Relaxed structures from a DFT study of these cases:
- a 2-atom Ti cluster on bare WC(0001), ending in W
- a single Ti adatom on bare WC(0001), ending in W
- a 3-atom Ti cluster on bare WC(0001), ending in W
- a 4-atom Ti cluster on bare WC(0001), ending in W

They can include metastable forms and reference structures, such as a clean host or a free molecule. Learned potentials proposed many of the starting structures, and made any amorphous part.

A slab (C36Ti4W48, net moment 1.2 μB), relaxed in r2SCAN+rVV10 with the first 36 atoms held:
88
Lattice="10.0706 0 0 -5.0353 8.7213 0 0 0 27" pbc="T T F"
W 0 0 2
W 5.035 0 2
W 2.518 1.454 2
W 7.553 1.454 2
W 0 2.907 2
W 5.035 2.907 2
W -2.518 4.361 2
W 2.518 4.361 2
W 0 5.814 2
W 5.035 5.814 2
W -2.518 7.268 2
W 2.518 7.268 2
C 1.678 0 3.416
C 6.714 0 3.416
C -0.839 1.454 3.416
C 4.196 1.454 3.416
C 1.678 2.907 3.416
C 6.714 2.907 3.416
C -0.839 4.361 3.416
C 4.196 4.361 3.416
C -3.357 5.814 3.416
C 1.678 5.814 3.416
C -0.839 7.268 3.416
C 4.196 7.268 3.416
W 0 0 4.833
W 5.035 0 4.833
W 2.518 1.454 4.833
W 7.553 1.454 4.833
W 0 2.907 4.833
W 5.035 2.907 4.833
W -2.518 4.361 4.833
W 2.518 4.361 4.833
W 0 5.814 4.833
W 5.035 5.814 4.833
W -2.518 7.268 4.833
W 2.518 7.268 4.833
C 1.681 -0.001 6.256
C 6.711 -0.001 6.254
C -0.838 1.45 6.251
C 4.196 1.455 6.256
C 1.681 2.905 6.255
C 6.712 2.91 6.253
C -0.841 4.361 6.254
C 4.196 4.363 6.257
C -3.357 5.816 6.258
C 1.678 5.812 6.257
C -0.84 7.268 6.258
C 4.196 7.266 6.255
W 5.031 0.003 7.668
W 2.519 1.455 7.672
W 7.548 1.453 7.655
W 0 2.902 7.657
W 5.031 2.914 7.67
W -2.519 4.364 7.668
W 2.521 4.361 7.669
W -0.001 5.812 7.667
W 5.036 5.817 7.675
W -2.514 7.268 7.675
W 2.517 7.266 7.664
W -5.03 8.714 7.666
C 6.7 0.015 9.09
C 9.237 1.419 9.062
C 4.197 1.469 9.104
C 1.684 2.9 9.101
C 6.693 2.938 9.091
C -0.844 4.356 9.101
C 4.199 4.372 9.111
C -3.354 5.815 9.112
C 1.692 5.804 9.104
C -0.836 7.27 9.113
C 4.198 7.268 9.108
C -3.356 8.72 9.114
W 7.558 1.498 10.431
W -0.016 2.848 10.435
W 5.036 0.027 10.503
W 10.069 0 10.466
W 2.527 1.432 10.472
W 5.043 2.926 10.469
W 2.516 4.324 10.509
W -2.518 4.377 10.467
W 0.036 5.79 10.494
W 5.045 5.825 10.475
W -2.519 7.267 10.482
W 2.495 7.306 10.497
Ti 6.942 0.268 12.581
Ti 0.633 4.107 12.554
Ti 2.449 5.997 12.685
Ti -0.12 7.116 12.7

A slab (C36Ti4W48, net moment 5.9 μB), relaxed in r2SCAN+rVV10 with the first 36 atoms held:
88
Lattice="10.0706 0 0 -5.0353 8.7213 0 0 0 27" pbc="T T F"
W 0 0 2
W 5.035 0 2
W 2.518 1.454 2
W 7.553 1.454 2
W 0 2.907 2
W 5.035 2.907 2
W -2.518 4.361 2
W 2.518 4.361 2
W 0 5.814 2
W 5.035 5.814 2
W -2.518 7.268 2
W 2.518 7.268 2
C 1.678 0 3.416
C 6.714 0 3.416
C -0.839 1.454 3.416
C 4.196 1.454 3.416
C 1.678 2.907 3.416
C 6.714 2.907 3.416
C -0.839 4.361 3.416
C 4.196 4.361 3.416
C -3.357 5.814 3.416
C 1.678 5.814 3.416
C -0.839 7.268 3.416
C 4.196 7.268 3.416
W 0 0 4.833
W 5.035 0 4.833
W 2.518 1.454 4.833
W 7.553 1.454 4.833
W 0 2.907 4.833
W 5.035 2.907 4.833
W -2.518 4.361 4.833
W 2.518 4.361 4.833
W 0 5.814 4.833
W 5.035 5.814 4.833
W -2.518 7.268 4.833
W 2.518 7.268 4.833
C 6.712 0.003 6.254
C -0.839 1.454 6.254
C 4.196 1.455 6.256
C 1.679 2.908 6.257
C 6.714 2.909 6.256
C -0.836 4.361 6.255
C 4.196 4.361 6.26
C 1.679 5.814 6.257
C 6.713 5.813 6.256
C -0.839 7.268 6.254
C 4.196 7.267 6.256
C -3.359 8.719 6.254
W 5.032 0.003 7.666
W 2.514 1.449 7.663
W 7.553 1.458 7.665
W 0.003 2.906 7.667
W 5.034 2.91 7.671
W -2.511 4.361 7.664
W 2.52 4.361 7.672
W 0.003 5.816 7.667
W 5.034 5.812 7.671
W -2.517 7.264 7.665
W 2.514 7.273 7.663
W 5.032 8.719 7.666
C 6.699 0.026 9.089
C 4.186 1.446 9.102
C -0.839 1.454 9.109
C 1.678 2.896 9.105
C 6.725 2.913 9.1
C -0.813 4.361 9.096
C 4.193 4.361 9.141
C -3.346 5.809 9.1
C 1.679 5.825 9.105
C -0.839 7.268 9.109
C 4.186 7.275 9.102
C -3.371 8.696 9.089
W 2.491 1.404 10.448
W 2.491 7.317 10.448
W -0.001 0.005 10.465
W 7.558 1.456 10.463
W -0.001 2.901 10.468
W 5.06 2.867 10.494
W -2.47 4.361 10.454
W 2.48 4.361 10.508
W -0.001 5.82 10.467
W 5.06 5.854 10.494
W -2.513 7.266 10.463
W -0.001 8.717 10.465
Ti 3.334 2.876 12.625
Ti 5.849 4.361 12.623
Ti 3.334 5.846 12.625
Ti 4.097 4.361 14.785

A slab (C36Ti4W48, net moment 1.9 μB), relaxed in r2SCAN+rVV10 with the first 36 atoms held:
88
Lattice="10.0706 0 0 -5.0353 8.7213 0 0 0 27" pbc="T T F"
W 0 0 2
W 5.035 0 2
W 2.518 1.454 2
W 7.553 1.454 2
W 0 2.907 2
W 5.035 2.907 2
W -2.518 4.361 2
W 2.518 4.361 2
W 0 5.814 2
W 5.035 5.814 2
W -2.518 7.268 2
W 2.518 7.268 2
C 1.678 0 3.416
C 6.714 0 3.416
C -0.839 1.454 3.416
C 4.196 1.454 3.416
C 1.678 2.907 3.416
C 6.714 2.907 3.416
C -0.839 4.361 3.416
C 4.196 4.361 3.416
C -3.357 5.814 3.416
C 1.678 5.814 3.416
C -0.839 7.268 3.416
C 4.196 7.268 3.416
W 0 0 4.833
W 5.035 0 4.833
W 2.518 1.454 4.833
W 7.553 1.454 4.833
W 0 2.907 4.833
W 5.035 2.907 4.833
W -2.518 4.361 4.833
W 2.518 4.361 4.833
W 0 5.814 4.833
W 5.035 5.814 4.833
W -2.518 7.268 4.833
W 2.518 7.268 4.833
C -0.838 1.455 6.253
C 4.197 1.451 6.255
C 1.678 2.909 6.255
C 6.715 2.91 6.256
C -0.839 4.362 6.256
C 4.193 4.361 6.256
C -3.355 5.814 6.256
C 1.678 5.814 6.256
C -0.839 7.268 6.257
C 4.194 7.268 6.253
C -3.356 8.72 6.253
C 1.677 8.72 6.256
W 0 0 7.661
W 2.516 1.451 7.662
W 7.555 1.454 7.662
W 0.003 2.912 7.668
W 5.035 2.907 7.66
W -2.515 4.361 7.674
W 2.516 4.363 7.674
W 0 5.814 7.672
W 5.034 5.816 7.664
W -2.515 7.263 7.669
W 2.512 7.268 7.669
W -0.001 8.719 7.674
C 4.2 1.44 9.101
C -0.816 1.457 9.087
C 1.673 2.928 9.108
C 6.721 2.917 9.102
C -0.838 4.361 9.116
C 4.186 4.364 9.104
C -3.338 5.809 9.11
C 1.679 5.815 9.117
C -0.841 7.267 9.117
C 4.182 7.287 9.089
C -3.366 8.699 9.088
C 1.664 8.707 9.109
W 2.491 1.438 10.441
W 7.58 1.442 10.441
W 5.032 5.846 10.444
W 10.069 0 10.459
W -0.009 2.908 10.467
W 5.035 2.905 10.474
W -2.518 4.367 10.495
W 2.513 4.358 10.497
W 0 5.815 10.462
W -2.515 7.276 10.467
W 2.526 7.261 10.467
W 0.006 8.719 10.497
Ti 3.59 2.042 12.682
Ti 6.436 2.038 12.683
Ti 5.031 4.474 12.693
Ti 4.939 2.759 14.752

A slab (C36Ti4W48, net moment 0.4 μB), relaxed in RPBE with the first 36 atoms held:
88
Lattice="10.0706 0 0 -5.0353 8.7213 0 0 0 27" pbc="T T F"
W 0 0 2
W 5.035 0 2
W 2.518 1.454 2
W 7.553 1.454 2
W 0 2.907 2
W 5.035 2.907 2
W -2.518 4.361 2
W 2.518 4.361 2
W 0 5.814 2
W 5.035 5.814 2
W -2.518 7.268 2
W 2.518 7.268 2
C 1.678 0 3.416
C 6.714 0 3.416
C -0.839 1.454 3.416
C 4.196 1.454 3.416
C 1.678 2.907 3.416
C 6.714 2.907 3.416
C -0.839 4.361 3.416
C 4.196 4.361 3.416
C -3.357 5.814 3.416
C 1.678 5.814 3.416
C -0.839 7.268 3.416
C 4.196 7.268 3.416
W 0 0 4.833
W 5.035 0 4.833
W 2.518 1.454 4.833
W 7.553 1.454 4.833
W 0 2.907 4.833
W 5.035 2.907 4.833
W -2.518 4.361 4.833
W 2.518 4.361 4.833
W 0 5.814 4.833
W 5.035 5.814 4.833
W -2.518 7.268 4.833
W 2.518 7.268 4.833
C 1.679 0 6.274
C 6.713 0 6.271
C -0.839 1.451 6.269
C 4.195 1.454 6.274
C 1.68 2.905 6.273
C 6.712 2.909 6.271
C -0.841 4.361 6.271
C 4.197 4.362 6.275
C -3.357 5.816 6.275
C 1.679 5.812 6.274
C -0.841 7.267 6.275
C 4.197 7.266 6.272
W 5.031 0.001 7.702
W 2.517 1.456 7.708
W 7.548 1.452 7.695
W 0 2.904 7.696
W 5.031 2.912 7.706
W -2.519 4.363 7.704
W 2.521 4.361 7.705
W -0.001 5.812 7.7
W 5.037 5.816 7.71
W -2.515 7.267 7.71
W 2.519 7.267 7.699
W -5.031 8.715 7.701
C 6.701 0.011 9.145
C 9.235 1.425 9.121
C 6.695 2.934 9.145
C 4.194 1.465 9.155
C 1.682 2.903 9.155
C -0.846 4.361 9.152
C 4.199 4.369 9.163
C -3.354 5.815 9.162
C 1.697 5.805 9.155
C -0.836 7.267 9.162
C 4.199 7.266 9.156
C -3.358 8.72 9.165
W 10.065 0.002 10.53
W 2.521 1.435 10.54
W 7.554 1.49 10.515
W -0.019 2.857 10.513
W 5.041 2.92 10.537
W -2.52 4.377 10.53
W 5.046 5.821 10.539
W 5.032 0.016 10.571
W 2.519 4.332 10.583
W 0.046 5.795 10.557
W -2.523 7.274 10.551
W 2.507 7.299 10.571
Ti 6.897 0.221 12.689
Ti 0.613 4.157 12.668
Ti 2.422 6.003 12.804
Ti -0.142 7.128 12.788

A slab (C36Ti4W48), relaxed in PBEsol with the first 36 atoms held:
88
Lattice="10.0706 0 0 -5.0353 8.7213 0 0 0 27" pbc="T T F"
W 0 0 2
W 5.035 0 2
W 2.518 1.454 2
W 7.553 1.454 2
W 0 2.907 2
W 5.035 2.907 2
W -2.518 4.361 2
W 2.518 4.361 2
W 0 5.814 2
W 5.035 5.814 2
W -2.518 7.268 2
W 2.518 7.268 2
C 1.678 0 3.416
C 6.714 0 3.416
C -0.839 1.454 3.416
C 4.196 1.454 3.416
C 1.678 2.907 3.416
C 6.714 2.907 3.416
C -0.839 4.361 3.416
C 4.196 4.361 3.416
C -3.357 5.814 3.416
C 1.678 5.814 3.416
C -0.839 7.268 3.416
C 4.196 7.268 3.416
W 0 0 4.833
W 5.035 0 4.833
W 2.518 1.454 4.833
W 7.553 1.454 4.833
W 0 2.907 4.833
W 5.035 2.907 4.833
W -2.518 4.361 4.833
W 2.518 4.361 4.833
W 0 5.814 4.833
W 5.035 5.814 4.833
W -2.518 7.268 4.833
W 2.518 7.268 4.833
C 1.679 0 6.25
C 6.713 0.001 6.246
C -0.839 1.451 6.245
C 4.195 1.455 6.249
C 1.68 2.905 6.249
C 6.712 2.909 6.247
C -0.842 4.359 6.247
C 4.197 4.362 6.25
C 1.68 5.812 6.249
C -0.841 7.267 6.25
C 4.197 7.267 6.247
C -3.357 5.816 6.25
W 5.03 0.001 7.657
W 2.517 1.456 7.665
W 7.548 1.452 7.653
W -0.002 2.903 7.654
W 5.031 2.913 7.663
W 2.522 4.36 7.659
W 7.551 4.363 7.662
W -0.002 5.811 7.653
W 5.038 5.817 7.667
W -2.515 7.268 7.667
W 2.52 7.268 7.653
W -5.03 8.715 7.659
C 6.699 0.01 9.075
C 9.235 1.424 9.06
C 4.193 1.467 9.09
C 1.68 2.901 9.088
C 6.695 2.935 9.083
C -0.849 4.359 9.086
C 4.202 4.371 9.096
C -3.352 5.815 9.099
C 1.699 5.804 9.082
C -0.838 7.267 9.092
C 4.202 7.266 9.091
C -3.359 8.72 9.101
W 10.065 0.003 10.447
W 7.55 1.486 10.431
W -0.018 2.861 10.431
W -2.518 4.378 10.444
W 5.03 0.013 10.478
W 2.522 1.433 10.454
W 5.041 2.92 10.453
W 2.519 4.328 10.488
W 0.056 5.796 10.461
W 5.046 5.821 10.455
W -2.519 7.277 10.465
W 2.501 7.299 10.477
Ti 6.895 0.2 12.546
Ti 0.63 4.191 12.524
Ti 2.415 5.999 12.644
Ti -0.084 7.13 12.635

A slab (C36Ti4W48, net moment 4.6 μB), relaxed in RPBE with the first 36 atoms held:
88
Lattice="10.0706 0 0 -5.0353 8.7213 0 0 0 27" pbc="T T F"
W 0 0 2
W 5.035 0 2
W 2.518 1.454 2
W 7.553 1.454 2
W 0 2.907 2
W 5.035 2.907 2
W -2.518 4.361 2
W 2.518 4.361 2
W 0 5.814 2
W 5.035 5.814 2
W -2.518 7.268 2
W 2.518 7.268 2
C 1.678 0 3.416
C 6.714 0 3.416
C -0.839 1.454 3.416
C 4.196 1.454 3.416
C 1.678 2.907 3.416
C 6.714 2.907 3.416
C -0.839 4.361 3.416
C 4.196 4.361 3.416
C -3.357 5.814 3.416
C 1.678 5.814 3.416
C -0.839 7.268 3.416
C 4.196 7.268 3.416
W 0 0 4.833
W 5.035 0 4.833
W 2.518 1.454 4.833
W 7.553 1.454 4.833
W 0 2.907 4.833
W 5.035 2.907 4.833
W -2.518 4.361 4.833
W 2.518 4.361 4.833
W 0 5.814 4.833
W 5.035 5.814 4.833
W -2.518 7.268 4.833
W 2.518 7.268 4.833
C 6.712 0.003 6.274
C -0.839 1.454 6.273
C 4.195 1.454 6.275
C 1.679 2.907 6.275
C 6.713 2.908 6.275
C -0.837 4.361 6.274
C 4.196 4.361 6.276
C -3.357 5.814 6.275
C 1.679 5.815 6.275
C -0.84 7.268 6.273
C 4.196 7.268 6.275
C -3.358 8.719 6.274
W 5.033 0.002 7.702
W 2.516 1.45 7.701
W 7.553 1.457 7.702
W 0.003 2.906 7.702
W 5.034 2.909 7.705
W -2.514 4.361 7.701
W 2.52 4.361 7.705
W 0.003 5.815 7.702
W 5.034 5.812 7.705
W -2.518 7.265 7.702
W 2.516 7.271 7.701
W 5.033 8.72 7.702
C 6.7 0.023 9.145
C -0.814 4.361 9.145
C -3.37 8.698 9.145
C -0.839 1.454 9.162
C 4.192 1.456 9.156
C 1.682 2.905 9.156
C 6.714 2.913 9.156
C 4.197 4.361 9.19
C 1.682 5.816 9.156
C 6.714 5.809 9.156
C -0.839 7.267 9.162
C 4.192 7.266 9.156
W 10.068 0.002 10.534
W 2.494 1.413 10.51
W 7.555 1.456 10.533
W 0.001 2.905 10.533
W -2.472 4.361 10.511
W 0.001 5.817 10.533
W -2.516 7.266 10.533
W 2.494 7.308 10.51
W -0.003 8.72 10.534
W 5.053 2.876 10.578
W 2.483 4.361 10.577
W 5.053 5.846 10.578
Ti 3.351 2.911 12.764
Ti 5.84 4.361 12.768
Ti 3.351 5.811 12.764
Ti 4.176 4.361 14.885

A slab (C36Ti4W48, net moment 3.4 μB), relaxed in PBEsol with the first 36 atoms held:
88
Lattice="10.0706 0 0 -5.0353 8.7213 0 0 0 27" pbc="T T F"
W 0 0 2
W 5.035 0 2
W 2.518 1.454 2
W 7.553 1.454 2
W 0 2.907 2
W 5.035 2.907 2
W -2.518 4.361 2
W 2.518 4.361 2
W 0 5.814 2
W 5.035 5.814 2
W -2.518 7.268 2
W 2.518 7.268 2
C 1.678 0 3.416
C 6.714 0 3.416
C -0.839 1.454 3.416
C 4.196 1.454 3.416
C 1.678 2.907 3.416
C 6.714 2.907 3.416
C -0.839 4.361 3.416
C 4.196 4.361 3.416
C -3.357 5.814 3.416
C 1.678 5.814 3.416
C -0.839 7.268 3.416
C 4.196 7.268 3.416
W 0 0 4.833
W 5.035 0 4.833
W 2.518 1.454 4.833
W 7.553 1.454 4.833
W 0 2.907 4.833
W 5.035 2.907 4.833
W -2.518 4.361 4.833
W 2.518 4.361 4.833
W 0 5.814 4.833
W 5.035 5.814 4.833
W -2.518 7.268 4.833
W 2.518 7.268 4.833
C 6.712 0.003 6.249
C -0.839 1.454 6.248
C 6.715 2.908 6.25
C -0.836 4.361 6.25
C -3.356 5.813 6.25
C -0.84 7.268 6.248
C -3.358 8.719 6.249
C 4.195 1.453 6.25
C 1.679 2.906 6.25
C 4.196 4.361 6.252
C 1.679 5.815 6.25
C 4.195 7.268 6.25
W 5.032 0.001 7.659
W 2.515 1.449 7.657
W 7.553 1.457 7.659
W 0.002 2.905 7.66
W 5.034 2.909 7.658
W -2.512 4.361 7.658
W 2.52 4.361 7.659
W 0.002 5.816 7.66
W 5.034 5.813 7.658
W -2.517 7.265 7.659
W 2.515 7.273 7.657
W 5.032 8.72 7.659
C 6.701 0.023 9.08
C -0.84 1.454 9.097
C 4.189 1.451 9.089
C 1.681 2.902 9.09
C 6.719 2.912 9.088
C -0.815 4.361 9.082
C 4.197 4.361 9.118
C -3.351 5.81 9.088
C 1.681 5.82 9.09
C -0.84 7.268 9.097
C 4.189 7.271 9.089
C -3.37 8.699 9.08
W -0.001 0.003 10.447
W 2.496 1.415 10.429
W 7.554 1.455 10.446
W 0 2.906 10.447
W -2.477 4.361 10.43
W 0 5.815 10.447
W -2.516 7.266 10.446
W 2.496 7.306 10.429
W -0.001 8.719 10.448
W 5.055 2.871 10.476
W 2.483 4.361 10.482
W 5.055 5.85 10.476
Ti 3.343 2.881 12.595
Ti 5.83 4.361 12.603
Ti 3.343 5.841 12.595
Ti 4.147 4.361 14.515
